Relaxed structures from a DFT study of these cases:
- Al on Ga's site with added H near the interface of amorphous HfO2 on amorphous InGaZnO4
- Al on Ga's site near the interface of amorphous HfO2 on amorphous InGaZnO4

They can include metastable forms and reference structures, such as a clean host or a free molecule. Learned potentials proposed many of the starting structures, and made any amorphous part.

A periodic cell (AlGa19HHf40In20O160Zn20, charge +1), relaxed in r2SCAN:
261
Lattice="11 0 0 0 11 0 0 0 26.3517" pbc="T T T"
O 7.873 1.046 0.059
O 6.052 8.399 0.106
In 1.723 9.317 0.234
O 4.383 5.706 0.433
O 5.18 0.088 0.464
Ga 0.877 4.339 0.715
O 3.438 8.268 0.664
In 9.534 2.164 0.886
O 10.384 5.6 0.884
Zn 5.232 2.026 0.992
O 0.21 7.965 1.121
O 7.629 9.779 1.534
Zn 6.977 7.504 1.594
O 7.183 5.433 1.681
In 4.842 9.568 1.819
In 1.886 1.046 1.903
In 9.697 9.56 1.857
O 0.745 10.298 1.851
O 0.752 2.843 1.982
O 1.845 5.364 1.993
Zn 7.265 0.6 2.066
O 3.658 2.162 2.198
Ga 8.998 5.514 2.225
In 3.638 6.604 2.193
O 8.783 7.456 2.309
O 6.611 2.426 2.364
Ga 0.654 6.773 2.476
O 9.251 0.869 2.647
O 9.223 3.668 2.637
O 5.355 7.748 2.786
O 3.204 10.451 2.832
Zn 2.955 3.782 2.906
Zn 6.178 4.221 2.871
O 1.991 7.827 3.135
O 5.847 10.86 3.401
O 4.512 4.895 3.478
O 10.459 5.934 3.643
Ga 1.622 9.618 3.575
Zn 4.237 0.947 3.708
Zn 8.139 2.46 3.836
In 0.102 3.849 3.783
O 10.325 9.294 3.927
O 1.223 0.621 4.095
O 7.655 5.983 4.538
In 9.114 7.604 4.514
In 10.187 0.383 4.58
O 1.992 3.996 4.596
In 5.782 7.167 4.75
Ga 6.832 10.372 4.846
O 3.671 6.82 4.982
O 7.278 8.642 4.999
O 6.788 3.253 5.056
O 8.167 0.666 5.23
O 10.191 2.643 5.189
O 3.74 1.738 5.393
O 2.067 9.437 5.443
In 3.64 4.804 5.566
Ga 7.261 4.806 5.896
In 2.024 0.627 6.079
Zn 5.431 2.164 6.059
Ga 3 8.02 6.148
O 5.973 0.085 6.342
O 5.632 5.587 6.344
O 9.914 7.523 6.472
O 10.961 10.739 6.485
O 4.751 8.475 6.748
Zn 0.385 8.802 6.754
Ga 10.62 3.067 6.931
Ga 7.721 0.979 7.073
O 0.068 4.771 7.445
O 8.332 4.905 7.404
O 1.815 7.455 7.427
Ga 4.878 10.147 7.492
O 0.982 1.929 7.598
O 3.253 4.501 7.601
Ga 9.76 6.108 7.584
O 6.446 2.244 7.718
O 9.175 2.172 7.748
Zn 5.557 6.965 7.733
O 3.145 10.748 7.714
Zn 1.728 5.633 8.098
O 8.436 10.593 8.067
In 10.382 0.39 8.401
O 7.199 7.274 8.703
In 7.796 3.464 8.916
O 0.586 9.547 8.852
Zn 2.029 2.323 9.118
O 5.734 10.412 9.086
Ga 2.366 10.01 9.245
Ga 4.2 4.554 9.257
O 4.5 6.459 9.275
O 10.271 6.688 9.33
In 7.582 9.189 9.278
Zn 5.481 1.407 9.425
O 3.924 2.695 9.556
O 6.084 4.481 10.008
O 3.621 8.912 10.005
Ga 10.924 8.329 10.092
O 2.397 5.41 10.158
O 2.132 0.487 10.27
O 7.14 1.977 10.288
O 10.007 0.946 10.353
O 9.018 3.97 10.579
In 6.324 6.588 10.552
Ga 3.133 7.158 10.572
O 9.309 9.044 10.64
Ga 9.621 5.697 10.76
O 1.339 2.764 10.933
O 6.495 8.782 11.111
Ga 4.92 9.858 11.069
O 1.387 7.945 11.163
O 5.037 0.689 11.331
In 8.252 0.645 11.351
Zn 0.542 0.677 11.434
In 3.35 1.828 11.534
O 8.179 6.434 11.62
Zn 6.716 3.328 11.699
Ga 1.674 4.417 11.655
O 10.978 5.25 11.914
O 4.54 6.729 11.9
O 3.448 3.856 12.225
In 9.813 3.253 12.461
In 8.573 8.421 12.56
O 4.225 9.403 12.749
O 0.619 10.078 12.667
O 7.908 2.155 12.891
Ga 4.444 5.194 12.889
Al 1.105 8.371 12.998
O 8.204 10.497 13.028
H 1.913 0.094 13.052
O 6.172 4.516 13.134
O 10.793 1.586 13.154
O 2.547 0.836 13.317
O 10.473 7.626 13.347
O 1.98 6.758 13.447
Zn 5.494 8.163 13.4
O 1.143 3.954 13.597
Zn 7.726 5.776 13.71
O 7.201 7.61 13.85
Zn 10.293 10.732 13.903
O 9.367 4.638 13.978
Hf 0.202 5.786 14.115
Zn 3.567 10.105 14.357
Hf 1.38 2.18 14.503
Hf 7.438 0.986 14.64
O 4.258 5.542 14.711
O 1.846 8.855 14.733
O 5.66 2.268 15.06
Hf 2.966 7.131 15.271
O 4.665 8.299 15.266
Hf 5.655 4.244 15.407
O 8.992 10.899 15.382
O 0.679 0.351 15.525
O 8.432 2.373 15.722
O 7.325 5.211 15.678
O 6.088 10.835 15.699
O 2.88 2.635 15.802
O 1.624 5.662 15.814
O 0.072 2.818 15.895
O 10.181 6.046 15.898
O 3.365 10.76 16.112
Hf 9.182 4.292 16.194
Hf 4.545 1.297 16.54
Hf 10.006 1.16 16.585
Hf 1.288 9.744 16.714
Hf 5.841 9.04 16.773
O 7.517 8.058 16.916
O 2.387 7.856 17.132
O 10.796 8.269 17.126
O 5.35 4.244 17.325
Hf 1.781 3.375 17.482
Hf 0.59 6.424 17.452
O 10.881 4.342 17.632
O 5.076 7.395 17.849
O 10.479 10.608 17.82
O 5.863 1.465 18.037
O 8.301 4.626 17.952
Hf 6.749 6.112 18.144
Hf 9.035 8.761 18.14
O 3.471 2.282 18.245
O 9.327 1.987 18.303
O 2.232 10.259 18.349
O 2.11 5.153 18.545
O 5.113 9.904 18.519
O 1.025 1.99 18.623
O 7.956 10.41 18.554
Hf 3.534 8.498 19.004
Hf 5.219 3.213 19.164
O 8.107 7.188 19.194
Hf 9.832 3.785 19.304
O 10.58 6.125 19.309
Hf 9.66 0.426 19.649
Hf 2.552 0.839 19.677
O 5.833 5.287 19.678
O 1.653 7.771 19.677
Hf 6.309 0.242 19.757
O 9.972 8.941 19.969
O 6.841 2.498 20.169
O 4.552 1.27 20.358
Hf 1.383 5.772 20.38
O 8.626 4.776 20.528
O 0.512 0.173 20.599
O 4.261 7.585 20.634
O 2.997 9.924 20.602
O 0.429 4.033 20.708
O 9.688 2.209 20.765
O 4.154 3.828 20.784
O 8.105 0.168 20.926
Hf 9.254 6.684 20.913
Hf 0.785 9.125 21.037
O 2.266 1.994 21.372
O 5.982 9.916 21.437
Hf 4.671 5.717 21.587
Hf 7.54 3.534 21.741
O 0.159 7.018 21.744
Hf 0.38 2.238 21.877
O 7.904 7.822 21.855
O 2.548 5.933 21.986
Hf 4.177 9.221 22.249
Hf 4.121 2.33 22.32
O 6.512 5.199 22.271
Hf 7.898 9.771 22.397
O 2.076 8.686 22.592
O 10.074 9.55 22.56
O 4.026 0.219 22.831
O 6.156 2.416 22.872
O 8.956 5.631 22.854
O 5.084 7.379 23.077
O 4.149 4.285 23.206
O 8.708 2.89 23.266
O 0.606 0.812 23.445
O 0.406 3.399 23.516
Hf 1.529 6.963 23.456
Hf 7.248 6.715 23.555
O 8.511 0.106 24.012
O 7.251 8.752 24.114
O 3.257 2.114 24.288
Hf 9.687 4.417 24.351
Hf 10.396 10.414 24.371
O 3.959 9.259 24.499
O 6.116 0.298 24.562
Hf 7.301 1.988 24.582
O 0.092 6.018 24.596
O 2.951 6.336 24.701
Hf 4.119 0.235 24.863
O 5.889 5.833 24.876
O 0.611 8.623 24.881
Hf 1.199 2.059 25
Hf 4.001 4.344 25.174
O 8.487 6.335 25.257
Hf 4.581 7.415 25.31
O 8.239 3.595 25.623
O 5.567 3.057 25.721
Hf 7.268 10.018 25.788
O 10.788 0.803 25.915
O 10.746 3.342 25.92
Hf 10.152 7.269 25.866
O 9.298 9.245 25.903
O 2.262 3.683 26.009
O 2.376 0.383 26.109
Zn 6.857 4.832 26.233

A periodic cell (AlGa19HHf40In20O160Zn20, net moment 1 μB), relaxed in r2SCAN:
261
Lattice="11 0 0 0 11 0 0 0 26.3517" pbc="T T T"
O 7.883 1.048 0.044
O 6.063 8.392 0.095
In 1.736 9.31 0.228
O 5.188 0.082 0.449
O 4.385 5.704 0.421
Ga 0.876 4.336 0.711
O 3.45 8.262 0.656
In 9.544 2.16 0.89
O 10.377 5.587 0.863
Zn 5.246 2.022 0.993
O 0.227 7.952 1.111
O 7.63 9.782 1.521
Zn 6.984 7.499 1.593
O 7.186 5.425 1.687
In 4.854 9.566 1.814
O 0.756 10.29 1.834
In 1.89 1.042 1.902
In 9.704 9.565 1.852
O 0.751 2.837 1.97
O 1.849 5.362 1.981
Zn 7.282 0.6 2.069
O 3.665 2.158 2.185
Ga 9.004 5.511 2.22
In 3.653 6.592 2.199
O 6.635 2.423 2.346
O 8.797 7.459 2.286
Ga 0.67 6.774 2.475
O 9.277 0.84 2.623
O 9.231 3.66 2.635
O 5.366 7.748 2.781
O 3.213 10.447 2.817
Zn 2.969 3.774 2.91
Zn 6.207 4.21 2.919
O 2.008 7.826 3.127
O 5.852 10.86 3.388
O 4.518 4.893 3.464
O 10.465 5.933 3.627
Ga 1.632 9.615 3.572
Zn 4.241 0.941 3.704
In 0.112 3.847 3.783
Zn 8.157 2.456 3.851
O 10.346 9.289 3.914
O 1.234 0.614 4.079
O 7.664 5.995 4.526
In 9.127 7.608 4.509
In 10.2 0.376 4.579
O 2.001 4.003 4.589
In 5.791 7.187 4.758
Ga 6.838 10.385 4.839
O 6.775 3.288 5.017
O 3.68 6.814 4.973
O 7.297 8.658 4.976
O 8.169 0.695 5.199
O 10.202 2.632 5.181
O 3.744 1.744 5.378
O 2.09 9.437 5.434
In 3.656 4.799 5.573
Ga 7.271 4.821 5.891
In 2.035 0.624 6.075
Zn 5.431 2.18 6.057
Ga 3.014 8.015 6.144
O 5.978 0.098 6.328
O 5.648 5.606 6.346
O 9.935 7.523 6.46
O 10.979 10.736 6.477
O 4.771 8.48 6.729
Zn 0.404 8.8 6.759
Ga 10.642 3.059 6.927
Ga 7.738 0.991 7.061
O 0.095 4.77 7.411
O 8.35 4.914 7.391
O 1.831 7.446 7.418
Ga 4.893 10.152 7.485
O 1.005 1.923 7.595
O 3.269 4.478 7.613
Ga 9.789 6.104 7.57
O 9.192 2.175 7.745
O 6.467 2.26 7.696
Zn 5.591 6.986 7.739
O 3.161 10.758 7.716
O 8.457 10.573 8.002
Zn 1.745 5.626 8.108
In 10.387 0.382 8.401
O 7.223 7.301 8.714
O 0.613 9.542 8.85
In 7.812 3.484 8.912
Zn 2.107 2.34 9.076
O 5.747 10.419 9.08
Ga 4.226 4.563 9.266
O 4.515 6.474 9.269
O 10.315 6.663 9.32
In 7.618 9.218 9.296
Ga 2.382 10.035 9.256
Zn 5.503 1.405 9.415
O 3.966 2.695 9.581
O 6.095 4.506 10.017
O 3.634 8.925 10.01
O 2.403 5.431 10.148
Ga 10.958 8.308 10.077
O 2.158 0.506 10.29
O 7.14 2.023 10.284
O 9.97 0.895 10.355
O 9.062 3.964 10.566
In 6.343 6.605 10.556
Ga 3.16 7.165 10.564
O 9.351 8.991 10.659
Ga 9.646 5.694 10.759
O 1.343 2.807 10.866
O 6.516 8.783 11.132
Ga 4.942 9.859 11.074
O 1.41 7.947 11.181
In 8.174 0.595 11.326
O 5.106 0.684 11.349
Zn 0.568 0.965 11.361
In 3.402 1.818 11.577
Ga 1.681 4.428 11.645
O 8.194 6.404 11.636
Zn 6.666 3.318 11.699
O 10.991 5.258 11.931
O 4.553 6.745 11.907
O 3.461 3.887 12.183
In 9.74 3.241 12.471
In 8.581 8.391 12.56
O 0.62 10.046 12.689
O 4.231 9.415 12.755
O 7.865 2.118 12.898
Ga 4.442 5.209 12.89
Al 1.129 8.278 13.004
H 1.375 10.608 12.979
O 10.774 1.582 13.132
O 8.286 10.478 13.059
O 6.165 4.503 13.154
O 2.576 0.933 13.306
O 2.001 6.702 13.446
O 10.495 7.606 13.364
Zn 5.495 8.196 13.432
O 1.159 3.924 13.589
Zn 7.715 5.772 13.711
O 7.202 7.608 13.856
Zn 10.182 10.788 13.875
O 9.361 4.626 13.99
Hf 0.217 5.74 14.12
Zn 3.434 10.294 14.21
Hf 1.43 2.136 14.463
Hf 7.415 0.996 14.666
O 4.249 5.523 14.719
O 1.866 8.841 14.687
O 5.65 2.264 15.09
Hf 2.983 7.136 15.267
O 4.694 8.242 15.288
Hf 5.652 4.244 15.415
O 8.94 10.908 15.443
O 0.643 0.314 15.471
O 8.428 2.389 15.718
O 7.322 5.215 15.687
O 6.059 10.831 15.704
O 2.881 2.625 15.822
O 1.632 5.656 15.82
O 0.094 2.8 15.906
O 10.185 6.039 15.897
O 3.33 10.746 16.063
Hf 9.181 4.292 16.2
Hf 4.521 1.272 16.541
Hf 10.01 1.167 16.583
Hf 1.301 9.748 16.688
Hf 5.837 9.033 16.759
O 7.516 8.054 16.916
O 2.39 7.864 17.12
O 10.801 8.274 17.113
O 5.356 4.274 17.34
Hf 0.591 6.426 17.441
Hf 1.764 3.369 17.465
O 10.874 4.345 17.634
O 10.493 10.616 17.817
O 5.079 7.405 17.879
O 5.858 1.475 18.031
O 8.299 4.625 17.959
Hf 6.746 6.114 18.145
Hf 9.038 8.764 18.127
O 3.465 2.28 18.248
O 9.322 1.987 18.302
O 2.238 10.272 18.331
O 2.106 5.153 18.539
O 5.099 9.926 18.498
O 1.019 1.993 18.63
O 7.957 10.41 18.551
Hf 3.536 8.506 18.999
Hf 5.215 3.217 19.157
O 8.116 7.191 19.189
Hf 9.831 3.782 19.302
O 10.583 6.132 19.305
Hf 9.666 0.423 19.643
Hf 6.31 0.251 19.745
Hf 2.549 0.844 19.672
O 5.836 5.297 19.689
O 1.656 7.776 19.669
O 9.977 8.953 19.958
O 6.841 2.503 20.162
O 4.553 1.273 20.356
Hf 1.385 5.774 20.368
O 8.629 4.777 20.527
O 0.516 0.175 20.596
O 4.259 7.596 20.635
O 2.996 9.928 20.594
O 0.427 4.038 20.707
O 9.691 2.208 20.762
O 4.154 3.832 20.78
O 8.105 0.173 20.919
Hf 9.257 6.684 20.907
Hf 0.787 9.127 21.031
O 2.267 2 21.369
O 5.984 9.918 21.426
Hf 4.674 5.722 21.582
Hf 7.54 3.536 21.738
O 0.161 7.024 21.736
O 7.908 7.824 21.848
Hf 0.381 2.242 21.874
O 2.55 5.936 21.976
Hf 4.181 9.222 22.243
Hf 4.123 2.332 22.314
O 6.515 5.199 22.271
Hf 7.901 9.774 22.388
O 2.08 8.688 22.585
O 10.078 9.551 22.551
O 4.028 0.22 22.824
O 8.96 5.634 22.848
O 6.158 2.418 22.865
O 5.089 7.38 23.071
O 4.151 4.287 23.2
O 8.711 2.893 23.261
O 0.609 0.812 23.437
Hf 1.531 6.964 23.45
O 0.408 3.4 23.511
Hf 7.253 6.717 23.553
O 8.518 0.106 24
O 7.255 8.756 24.103
O 3.262 2.115 24.28
Hf 9.687 4.421 24.352
Hf 10.4 10.412 24.366
O 6.122 0.3 24.55
O 3.966 9.259 24.492
Hf 7.305 1.992 24.579
O 0.095 6.02 24.589
O 2.954 6.336 24.689
Hf 4.124 0.235 24.858
O 5.896 5.832 24.872
O 0.616 8.622 24.873
Hf 1.201 2.055 24.995
Hf 4.001 4.342 25.168
O 8.491 6.341 25.247
Hf 4.586 7.413 25.308
O 8.232 3.606 25.612
O 5.568 3.054 25.714
Hf 7.27 10.02 25.781
O 10.793 0.797 25.904
O 10.744 3.334 25.912
Hf 10.157 7.269 25.865
O 9.303 9.245 25.895
O 2.258 3.685 25.995
O 2.381 0.383 26.095
Zn 6.844 4.827 26.245

A periodic cell (AlGa19HHf40In20O160Zn20, net moment 1 μB), relaxed in r2SCAN:
261
Lattice="11 0 0 0 11 0 0 0 26.3517" pbc="T T T"
O 7.875 1.052 0.05
O 6.052 8.399 0.1
In 1.723 9.316 0.234
O 4.375 5.71 0.424
O 5.178 0.088 0.456
Ga 0.864 4.342 0.712
O 3.439 8.268 0.661
In 9.536 2.163 0.896
O 10.369 5.596 0.873
Zn 5.234 2.028 0.995
O 0.216 7.96 1.116
O 7.625 9.787 1.527
Zn 6.979 7.51 1.597
O 7.181 5.437 1.687
In 4.841 9.572 1.818
O 0.742 10.298 1.843
In 1.88 1.046 1.907
In 9.695 9.566 1.863
O 0.741 2.842 1.973
O 1.841 5.368 1.981
Zn 7.269 0.604 2.069
O 3.655 2.16 2.19
Ga 8.996 5.521 2.233
In 3.644 6.601 2.202
O 6.624 2.429 2.347
O 8.79 7.469 2.299
Ga 0.661 6.778 2.477
O 9.259 0.858 2.645
O 9.224 3.67 2.639
O 5.359 7.755 2.784
O 3.2 10.451 2.825
Zn 2.955 3.781 2.898
Zn 6.2 4.216 2.905
O 1.996 7.833 3.132
O 5.846 10.865 3.397
O 4.512 4.894 3.455
O 10.462 5.94 3.637
Ga 1.617 9.621 3.581
Zn 4.229 0.944 3.71
Zn 8.152 2.456 3.847
In 0.103 3.85 3.789
O 10.34 9.297 3.928
O 1.224 0.621 4.093
O 7.67 5.994 4.519
In 9.128 7.611 4.523
In 10.194 0.38 4.602
O 1.996 4 4.585
In 5.79 7.188 4.756
Ga 6.837 10.386 4.842
O 6.778 3.281 5.024
O 3.674 6.814 4.966
O 7.294 8.659 4.991
O 8.168 0.687 5.225
O 10.194 2.64 5.195
O 3.742 1.735 5.392
O 2.072 9.442 5.444
In 3.666 4.791 5.554
Ga 7.279 4.821 5.885
In 2.02 0.64 6.09
Zn 5.431 2.183 6.059
Ga 2.996 8.01 6.134
O 5.98 0.092 6.339
O 5.653 5.609 6.33
O 9.921 7.537 6.485
O 10.966 10.754 6.516
O 4.754 8.467 6.737
Zn 0.389 8.816 6.784
Ga 10.631 3.07 6.938
Ga 7.742 0.988 7.08
O 0.077 4.783 7.424
O 8.348 4.911 7.392
O 1.832 7.46 7.436
Ga 4.874 10.147 7.46
O 0.995 1.94 7.615
O 3.291 4.506 7.59
Ga 9.771 6.118 7.598
O 6.46 2.253 7.706
Zn 5.562 6.96 7.739
O 3.149 10.751 7.722
O 9.19 2.179 7.768
Zn 1.742 5.617 8.066
O 8.457 10.606 8.077
In 10.395 0.416 8.461
O 7.206 7.262 8.707
In 7.803 3.484 8.916
O 0.585 9.541 8.873
O 5.744 10.396 9.062
Zn 2.006 2.287 9.174
Ga 2.36 10.015 9.242
Ga 4.208 4.523 9.261
O 4.515 6.446 9.294
O 10.287 6.69 9.349
In 7.63 9.167 9.274
Zn 5.505 1.437 9.415
O 3.922 2.664 9.555
O 6.085 4.476 10.015
O 3.607 8.904 10.02
O 2.37 5.405 10.104
Ga 10.933 8.332 10.128
O 2.15 0.455 10.322
O 7.165 1.982 10.281
O 10.075 0.934 10.447
Ga 3.123 7.116 10.508
O 9.034 3.973 10.574
In 6.341 6.576 10.563
O 9.297 9.021 10.653
Ga 9.642 5.693 10.782
Ga 5.004 9.89 10.874
O 1.339 2.75 10.961
O 6.469 8.753 11.12
O 1.41 7.931 11.197
In 8.253 0.604 11.345
O 5.079 0.661 11.324
Zn 0.623 0.539 11.572
In 3.387 1.824 11.571
Ga 1.703 4.407 11.63
O 8.194 6.431 11.637
Zn 6.743 3.317 11.71
O 0.005 5.212 11.918
O 4.511 6.803 11.938
O 3.514 3.928 12.093
In 9.861 3.18 12.4
H 3.506 8.789 12.394
In 8.62 8.436 12.6
O 0.319 9.894 12.621
O 4.152 9.44 12.699
O 7.931 2.142 12.884
Ga 4.457 5.224 12.882
Al 0.99 8.294 13.028
O 6.18 4.531 13.13
O 8.091 10.486 13.06
O 10.818 1.548 13.207
O 2.699 1.008 13.358
O 10.426 7.483 13.389
Zn 5.531 8.159 13.407
O 1.966 6.746 13.472
O 1.242 3.927 13.581
Zn 7.778 5.758 13.683
O 7.234 7.602 13.857
O 9.403 4.561 13.967
Zn 10.295 10.721 13.966
Hf 0.222 5.685 14.128
Zn 3.173 10.339 14.241
Hf 1.453 2.139 14.456
Hf 7.457 0.965 14.632
O 4.239 5.515 14.71
O 1.824 8.87 14.684
O 5.683 2.261 15.066
O 4.667 8.246 15.192
Hf 2.96 7.121 15.266
Hf 5.659 4.235 15.392
O 9.014 10.894 15.41
O 0.72 0.323 15.54
O 7.339 5.192 15.641
O 8.464 2.356 15.724
O 6.112 10.831 15.701
O 2.909 2.617 15.841
O 1.637 5.627 15.834
O 0.13 2.811 15.913
O 10.185 6.012 15.896
O 3.421 10.688 16.116
Hf 9.17 4.271 16.188
Hf 4.542 1.276 16.524
Hf 10.045 1.18 16.589
Hf 5.77 9.046 16.721
Hf 1.257 9.722 16.745
O 7.459 8.085 16.92
O 2.355 7.861 17.11
O 10.762 8.253 17.125
O 5.38 4.275 17.325
Hf 0.568 6.403 17.442
Hf 1.766 3.361 17.464
O 10.863 4.333 17.645
O 5.02 7.392 17.828
O 10.477 10.602 17.826
O 8.28 4.635 17.946
O 5.85 1.468 18.034
Hf 6.714 6.119 18.134
Hf 9.001 8.766 18.132
O 9.326 1.99 18.301
O 3.466 2.289 18.263
O 2.22 10.254 18.355
O 2.091 5.153 18.546
O 5.104 9.902 18.511
O 1.021 1.96 18.604
O 7.958 10.428 18.571
Hf 3.524 8.499 19.004
Hf 5.21 3.219 19.152
O 8.087 7.192 19.181
Hf 9.805 3.795 19.303
O 10.565 6.125 19.309
Hf 9.644 0.432 19.646
Hf 2.546 0.846 19.673
O 5.81 5.312 19.679
O 1.644 7.775 19.675
Hf 6.296 0.242 19.75
O 9.955 8.925 19.966
O 6.835 2.512 20.16
O 4.549 1.271 20.363
Hf 1.369 5.771 20.371
O 8.604 4.791 20.526
O 0.494 0.174 20.601
O 4.253 7.594 20.634
O 2.991 9.93 20.602
O 0.414 4.031 20.702
O 9.67 2.218 20.765
O 4.154 3.83 20.783
O 8.091 0.181 20.933
Hf 9.241 6.699 20.902
Hf 0.769 9.126 21.033
O 2.255 1.999 21.366
O 5.972 9.916 21.433
Hf 4.661 5.722 21.584
Hf 7.532 3.537 21.74
O 0.146 7.021 21.741
Hf 0.366 2.241 21.872
O 7.89 7.828 21.851
O 2.537 5.936 21.977
Hf 4.167 9.226 22.247
Hf 4.114 2.333 22.315
O 6.501 5.2 22.27
Hf 7.888 9.777 22.396
O 2.065 8.689 22.587
O 10.065 9.55 22.556
O 4.019 0.223 22.829
O 8.946 5.634 22.849
O 6.148 2.421 22.867
O 5.075 7.382 23.074
O 4.138 4.288 23.203
O 8.701 2.891 23.266
O 0.598 0.814 23.44
O 0.396 3.401 23.51
Hf 1.519 6.965 23.451
Hf 7.24 6.718 23.552
O 8.507 0.106 24.009
O 7.242 8.756 24.11
O 3.249 2.116 24.283
Hf 9.675 4.424 24.351
Hf 10.39 10.414 24.37
O 3.952 9.263 24.497
O 6.112 0.303 24.556
Hf 7.293 1.997 24.583
O 0.084 6.021 24.593
O 2.943 6.341 24.692
Hf 4.114 0.239 24.862
O 5.884 5.835 24.873
O 0.606 8.624 24.877
Hf 1.19 2.06 24.995
Hf 3.991 4.347 25.171
O 8.481 6.345 25.25
Hf 4.575 7.418 25.311
O 8.221 3.611 25.613
O 5.556 3.057 25.715
Hf 7.263 10.023 25.785
O 10.784 0.801 25.908
O 10.732 3.339 25.914
Hf 10.146 7.272 25.868
O 9.293 9.247 25.899
O 2.248 3.689 25.998
O 2.371 0.386 26.102
Zn 6.841 4.839 26.244
